Relaxed structures: PtGa with Co on 1 of 12 Pt sites and Al on 5 of 12 Ga sites

The cell and atoms relaxed within their starting symmetry. The learned potential PET-MAD chose the sites of any additives.

The crystal (Al5CoGa7Pt11), relaxed in r2SCAN:
24
Lattice="6.9145 0.0041 -0.0028 -3.4537 5.9879 0.0009 -0.0034 -0.0007 8.4612" pbc="T T T"
Pt 3.508 4.04 0.579
Ga -0.023 5.978 0.786
Pt 5.899 0.653 1.647
Pt 1.67 1.878 1.687
Co -0.773 3.563 1.721
Ga 4.106 2.376 2.558
Ga 1.706 4.28 2.56
Ga -2.378 5.349 2.561
Pt -0.035 5.969 3.371
Ga -0.021 2.006 3.6
Pt 2.429 2.587 4.543
Pt -1.686 3.779 4.523
Pt 2.775 5.59 4.525
Al 1.741 0.23 5.388
Al 4.536 1.36 5.37
Al 0.659 4.365 5.377
Pt 0.013 1.963 6.196
Al 3.467 3.996 6.436
Pt 2.799 1.601 7.312
Pt 1.748 5.756 7.311
Pt -1.052 4.565 7.351
Al 0.662 0.39 8.183
Ga 5.189 2.249 8.21
Ga 1.094 3.362 8.18
